Relaxed structures from a DFT study of the reaction O-H* + TiF4 → O-TiF3* + HF (first ligand exchange) on α-cristobalite SiO2(101) with 4.9 single silanols per nm²

They can include metastable forms, forms that only their symmetry keeps from distorting, and reference structures, such as a clean host or a free molecule. Many lattices were held, and may come from another functional. Learned potentials proposed many of the starting structures, and made any amorphous part.

A slab (3 F, 15 H, 64 O, 32 Si and 1 Ti atoms), relaxed in r2SCAN+rVV10 with the first 40 atoms held:
115
Lattice="12.8567 0 0 -2.0524 12.6918 0 0 0 25" pbc="T T F"
H 7.08 2.814 6
H 3.353 5.987 6
H -0.375 9.16 6
H 8.755 12.333 6
H 1.73 0.184 6.474
H 10.859 3.357 6.474
H 7.132 6.53 6.474
H 3.405 9.703 6.474
O 5.86 1.102 7.332
O 2.133 4.275 7.332
O 11.262 7.448 7.332
O 7.535 10.621 7.332
Si 6.589 2.542 7.355
Si 2.862 5.715 7.355
Si -0.866 8.888 7.355
Si 8.264 12.061 7.355
Si 2.254 0.295 7.843
O 9.267 0.518 7.774
Si 11.383 3.467 7.843
O 5.539 3.691 7.774
Si 7.656 6.64 7.843
O 1.812 6.864 7.774
Si 3.929 9.813 7.843
O 10.941 10.037 7.774
O 0 2.816 7.898
O 9.129 5.989 7.898
O 5.402 9.162 7.898
O 1.675 12.335 7.898
Si 5.232 0.017 8.345
O 2.383 1.84 8.29
Si 1.505 3.19 8.345
O 11.512 5.013 8.29
Si 10.634 6.363 8.345
O 7.785 8.186 8.29
Si 6.907 9.536 8.345
O 4.058 11.358 8.29
O 7.806 2.577 8.414
O 4.078 5.75 8.414
O 0.351 8.923 8.414
O 9.481 12.096 8.414
Si 9.107 1.72 8.854
O 10.409 2.676 8.864
Si 5.38 4.896 8.856
O 6.682 5.849 8.865
Si 1.652 8.064 8.853
O 2.953 9.023 8.866
Si 10.775 11.237 8.851
O -0.774 12.187 8.866
O 5.248 0.624 9.845
O 1.522 3.831 9.826
O 10.658 7.014 9.819
O 6.951 10.176 9.816
O 1.477 7.471 10.348
O 10.523 10.664 10.339
O 8.92 1.156 10.357
O 5.19 4.365 10.374
O 9.176 5.361 11.22
Si 9.963 6.778 11.249
O 5.405 8.582 11.232
Si 6.239 9.976 11.239
Si 4.573 0.435 11.297
O 0.074 2.17 11.252
Si 0.846 3.596 11.268
O 1.626 11.777 11.304
O 5.248 11.221 11.49
O 3.633 1.711 11.604
O -0.174 4.808 11.591
O 8.941 7.987 11.563
Si 9.38 1.383 11.895
Si 5.648 4.603 11.912
Si 1.9 7.732 11.892
Si 11.006 10.857 11.872
O -0.389 10.205 12.049
O 10.851 0.78 12.16
O 7.113 3.991 12.179
O 3.376 7.154 12.211
O 2.004 9.31 12.202
O 9.48 2.951 12.265
O 5.762 6.177 12.288
O -1.702 12.42 12.256
O 5.719 0.38 12.443
Si 12.408 1.126 12.388
O 2.003 3.635 12.399
Si 8.671 4.341 12.384
O 11.114 6.794 12.386
Si 4.92 7.548 12.383
O 7.379 9.969 12.382
Si 1.129 10.656 12.364
Si -0.418 5.933 12.737
Si 8.691 9.088 12.73
Si 5.035 12.252 12.723
O 8.317 0.604 12.834
Si 3.345 2.808 12.761
O 0.842 6.945 12.829
O 9.962 10.082 12.839
O 4.585 3.843 12.865
O -0.199 1.801 13.849
O 8.929 5.047 13.831
O 5.217 8.283 13.839
O 1.318 11.302 13.843
H 6.14 8.198 14.147
O 8.3 8.331 14.118
O 4.909 11.363 14.07
H 0.708 1.752 14.185
O 2.996 2.077 14.171
H 9.837 4.998 14.166
O -0.774 5.211 14.153
H -0.364 4.359 14.342
H 8.683 7.461 14.288
H 3.488 1.284 14.412
H 1.532 10.674 14.545
F 2.951 9.25 14.971
Ti 4.5 10.094 15.275
F 5.899 9.372 16.078
F 3.907 11.087 16.595

A slab (3 F, 15 H, 64 O, 32 Si and 1 Ti atoms), relaxed in r2SCAN+rVV10 with the first 40 atoms held:
115
Lattice="12.8567 0 0 -2.0524 12.6918 0 0 0 25" pbc="T T F"
H 7.08 2.814 6
H 3.353 5.987 6
H -0.375 9.16 6
H 8.755 12.333 6
H 1.73 0.184 6.474
H 10.859 3.357 6.474
H 7.132 6.53 6.474
H 3.405 9.703 6.474
O 5.86 1.102 7.332
O 2.133 4.275 7.332
O 11.262 7.448 7.332
O 7.535 10.621 7.332
Si 6.589 2.542 7.355
Si 2.862 5.715 7.355
Si -0.866 8.888 7.355
Si 8.264 12.061 7.355
Si 2.254 0.295 7.843
O 9.267 0.518 7.774
Si 11.383 3.467 7.843
O 5.539 3.691 7.774
Si 7.656 6.64 7.843
O 1.812 6.864 7.774
Si 3.929 9.813 7.843
O 10.941 10.037 7.774
O 0 2.816 7.898
O 9.129 5.989 7.898
O 5.402 9.162 7.898
O 1.675 12.335 7.898
Si 5.232 0.017 8.345
O 2.383 1.84 8.29
Si 1.505 3.19 8.345
O 11.512 5.013 8.29
Si 10.634 6.363 8.345
O 7.785 8.186 8.29
Si 6.907 9.536 8.345
O 4.058 11.358 8.29
O 7.806 2.577 8.414
O 4.078 5.75 8.414
O 0.351 8.923 8.414
O 9.481 12.096 8.414
Si 10.777 11.239 8.849
Si 9.107 1.719 8.852
O 10.407 2.677 8.864
Si 5.378 4.894 8.853
O 6.681 5.849 8.866
Si 1.652 8.064 8.853
O 2.954 9.022 8.867
O -0.772 12.19 8.865
O 5.256 0.624 9.845
O 1.535 3.843 9.819
O 10.622 7.004 9.829
O 6.962 10.179 9.815
O 8.929 1.132 10.346
O 1.476 7.472 10.347
O 10.546 10.67 10.341
O 5.172 4.344 10.36
O 0.078 2.188 11.229
O 5.446 8.564 11.233
Si 6.263 9.969 11.241
Si 4.593 0.424 11.301
Si 0.86 3.607 11.26
O 9.187 5.376 11.308
Si 9.979 6.787 11.294
O 1.667 11.755 11.311
O 5.25 11.197 11.497
O 3.64 1.687 11.616
O -0.154 4.817 11.59
O 8.971 8.003 11.65
Si 9.412 1.369 11.876
Si 5.663 4.558 11.89
Si 1.924 7.716 11.886
Si 11.049 10.889 11.863
O 10.883 0.759 12.135
O 7.12 3.915 12.111
O -0.357 10.214 12.053
O 9.512 2.935 12.227
O 3.406 7.13 12.17
O 2.037 9.29 12.214
O -1.637 12.455 12.226
O 5.794 6.134 12.259
Si 4.952 7.501 12.347
O 5.748 0.382 12.443
Si 12.433 1.138 12.365
O 2.018 3.628 12.39
Si 8.661 4.298 12.407
O 11.164 6.808 12.392
O 7.4 9.989 12.385
Si 1.167 10.639 12.374
Si 5.063 12.254 12.711
O 8.355 0.586 12.824
Si 3.353 2.796 12.762
Si -0.385 5.929 12.751
O 0.886 6.932 12.839
Si 8.735 9.145 12.771
O 9.987 10.166 12.844
O 4.602 3.819 12.862
O -0.189 1.815 13.828
O 5.267 8.204 13.826
O 8.785 4.884 13.906
O 1.364 11.268 13.86
H 6.173 8.016 14.133
O 4.947 11.374 14.075
H 0.717 1.773 14.169
O 2.992 2.076 14.176
H 9.657 5.128 14.24
O -0.713 5.204 14.165
O 8.452 8.39 14.178
H -0.405 4.3 14.296
H 3.483 1.285 14.425
H 1.687 10.648 14.527
H 8.185 8.91 14.945
F 3.128 9.283 14.988
Ti 4.743 10.025 15.22
F 6.339 9.396 15.782
F 4.336 10.859 16.705

A slab (3 F, 15 H, 64 O, 32 Si and 1 Ti atoms), relaxed in r2SCAN+rVV10 with the first 40 atoms held:
115
Lattice="12.8567 0 0 -2.0524 12.6918 0 0 0 25" pbc="T T F"
H 7.08 2.814 6
H 3.353 5.987 6
H -0.375 9.16 6
H 8.755 12.333 6
H 1.73 0.184 6.474
H 10.859 3.357 6.474
H 7.132 6.53 6.474
H 3.405 9.703 6.474
O 5.86 1.102 7.332
O 2.133 4.275 7.332
O 11.262 7.448 7.332
O 7.535 10.621 7.332
Si 6.589 2.542 7.355
Si 2.862 5.715 7.355
Si -0.866 8.888 7.355
Si 8.264 12.061 7.355
Si 2.254 0.294 7.843
O 9.266 0.518 7.774
Si 11.383 3.467 7.843
O 5.539 3.691 7.774
Si 7.656 6.64 7.843
O 1.812 6.864 7.774
Si 3.929 9.813 7.843
O 10.942 10.037 7.774
O 0 2.816 7.898
O 9.129 5.989 7.898
O 5.402 9.162 7.898
O 1.675 12.335 7.898
Si 5.232 0.017 8.345
O 2.383 1.84 8.29
Si 1.505 3.19 8.345
O 11.512 5.013 8.29
Si 10.634 6.363 8.345
O 7.785 8.186 8.29
Si 6.907 9.536 8.345
O 4.058 11.358 8.29
O 7.806 2.577 8.414
O 4.078 5.75 8.414
O 0.351 8.923 8.414
O 9.48 12.096 8.414
Si 1.646 8.063 8.844
Si 9.106 1.719 8.858
O 10.409 2.673 8.866
Si 5.379 4.896 8.855
O 6.683 5.849 8.865
O 2.953 9.017 8.871
Si 10.783 11.239 8.853
O -0.772 12.195 8.866
O 5.234 0.657 9.827
O 1.542 3.827 9.826
O 10.654 7.011 9.82
O 6.948 10.16 9.834
O 1.397 7.448 10.315
O 10.609 10.662 10.35
O 8.914 1.15 10.362
O 5.188 4.362 10.369
O 0.083 2.148 11.22
O 9.234 5.321 11.237
O 5.489 8.495 11.245
Si 4.583 0.421 11.281
Si 0.866 3.566 11.263
Si 9.998 6.752 11.268
Si 6.303 9.896 11.285
O 1.76 11.686 11.279
O -0.161 4.766 11.592
O 8.97 7.945 11.62
O 5.28 11.109 11.613
O 3.58 1.624 11.65
Si 1.913 7.632 11.833
Si 9.407 1.352 11.897
Si 5.666 4.561 11.906
Si 11.086 10.869 11.885
O 3.386 6.993 11.994
O 10.879 0.743 12.128
O 7.139 3.948 12.127
O -0.3 10.24 12.129
O 2.069 9.201 12.186
O 9.498 2.912 12.297
Si 4.888 7.473 12.346
O -1.64 12.435 12.263
O 5.779 0.432 12.373
Si 12.429 1.116 12.37
O 2.011 3.58 12.405
Si 8.687 4.307 12.385
O 5.766 6.117 12.351
O 11.172 6.774 12.378
O 7.442 9.895 12.427
Si 1.255 10.582 12.354
Si -0.389 5.884 12.745
Si 5.039 12.26 12.715
O 8.368 0.54 12.849
Si 3.353 2.763 12.792
O 4.621 3.764 12.843
O 0.897 6.868 12.83
Si 8.793 9.062 12.792
O 10.027 10.106 12.825
O 4.981 8.31 13.743
O -0.21 1.818 13.824
O 8.876 5.012 13.839
O 1.604 11.16 13.833
O 4.65 11.493 14.135
H 0.668 1.722 14.219
O 3.04 2.111 14.239
H 9.779 5.045 14.188
O -0.75 5.164 14.158
O 8.683 8.375 14.247
H 5.024 10.602 14.245
H -0.403 4.277 14.311
H 8.45 7.441 14.293
H 4.506 8.024 14.529
H 3.758 1.665 14.716
F 5.084 0.522 15.315
Ti 2.65 11.45 15.255
F 3.507 9.966 15.779
F 1.496 11.488 16.574

A slab (3 F, 15 H, 64 O, 32 Si and 1 Ti atoms), relaxed in r2SCAN+rVV10 with the first 40 atoms held:
115
Lattice="12.8567 0 0 -2.0524 12.6918 0 0 0 25" pbc="T T F"
H 7.08 2.814 6
H 3.353 5.987 6
H -0.375 9.16 6
H 8.755 12.333 6
H 1.73 0.184 6.474
H 10.859 3.357 6.474
H 7.132 6.53 6.474
H 3.405 9.703 6.474
O 5.86 1.102 7.332
O 2.133 4.275 7.332
O 11.262 7.448 7.332
O 7.535 10.621 7.332
Si 6.589 2.542 7.355
Si 2.862 5.715 7.355
Si -0.866 8.888 7.355
Si 8.264 12.061 7.355
Si 2.254 0.294 7.843
O 9.266 0.518 7.774
Si 11.383 3.467 7.843
O 5.539 3.691 7.774
Si 7.656 6.64 7.843
O 1.812 6.864 7.774
Si 3.929 9.813 7.843
O 10.942 10.037 7.774
O 0 2.816 7.898
O 9.129 5.989 7.898
O 5.402 9.162 7.898
O 1.675 12.335 7.898
Si 5.232 0.017 8.345
O 2.383 1.84 8.29
Si 1.505 3.19 8.345
O 11.512 5.013 8.29
Si 10.634 6.363 8.345
O 7.785 8.186 8.29
Si 6.907 9.536 8.345
O 4.058 11.358 8.29
O 7.806 2.577 8.414
O 4.078 5.75 8.414
O 0.351 8.923 8.414
O 9.48 12.096 8.414
Si 9.102 1.719 8.849
Si 5.381 4.894 8.849
O 10.409 2.67 8.866
O 6.682 5.85 8.867
Si 1.651 8.068 8.862
O 2.957 9.018 8.866
Si 10.774 11.239 8.851
O -0.771 12.186 8.869
O 5.285 0.635 9.834
O 1.553 3.783 9.849
O 10.67 7.002 9.824
O 6.93 10.179 9.822
O 8.862 1.144 10.336
O 10.52 10.682 10.346
O 5.197 4.323 10.351
O 1.455 7.538 10.38
O 0.066 2.1 11.229
O 9.252 5.284 11.212
O 5.501 8.475 11.216
O 1.79 11.611 11.2
Si 4.627 0.339 11.271
Si 0.886 3.495 11.289
Si 10.014 6.713 11.265
Si 6.27 9.904 11.263
O 3.579 1.532 11.591
O -0.104 4.721 11.633
O 8.976 7.895 11.621
O 5.238 11.089 11.621
Si 9.375 1.315 11.86
Si 5.692 4.524 11.879
Si 1.921 7.706 11.927
Si 11.024 10.837 11.874
O 10.839 0.656 12.007
O -0.352 10.209 11.994
O 7.164 3.919 12.121
O 3.407 7.117 12.136
O 9.534 2.873 12.266
O 5.769 6.079 12.297
Si 1.162 10.637 12.333
O -1.703 12.384 12.337
O 5.755 0.35 12.424
Si 12.356 1.073 12.358
O 2.033 3.441 12.441
Si 8.721 4.263 12.364
O 11.181 6.719 12.385
Si 4.957 7.474 12.377
O 1.995 9.258 12.396
O 7.439 9.911 12.378
Si 3.416 2.663 12.729
O 8.334 0.554 12.826
O 4.646 3.703 12.809
Si -0.363 5.852 12.765
Si 8.739 9.03 12.756
O 10.022 10.014 12.84
Si 5.047 12.202 12.791
O 0.899 6.86 12.853
O 1.245 11.469 13.73
O 12.492 1.829 13.788
O 8.945 4.965 13.818
O 5.169 8.192 13.824
O 3.351 1.885 14.185
H 9.846 4.914 14.171
O -0.721 5.122 14.175
H 6.076 8.197 14.167
O 8.367 8.321 14.173
O 4.887 11.502 14.236
H -0.403 4.217 14.291
H 8.724 7.441 14.339
H 4.817 10.541 14.266
H 0.142 1.365 14.474
H 4.052 2.138 14.801
Ti 0.927 12.361 15.249
F 1.351 0.408 15.344
F 4.36 0.451 16.042
F 0.666 11.052 16.375
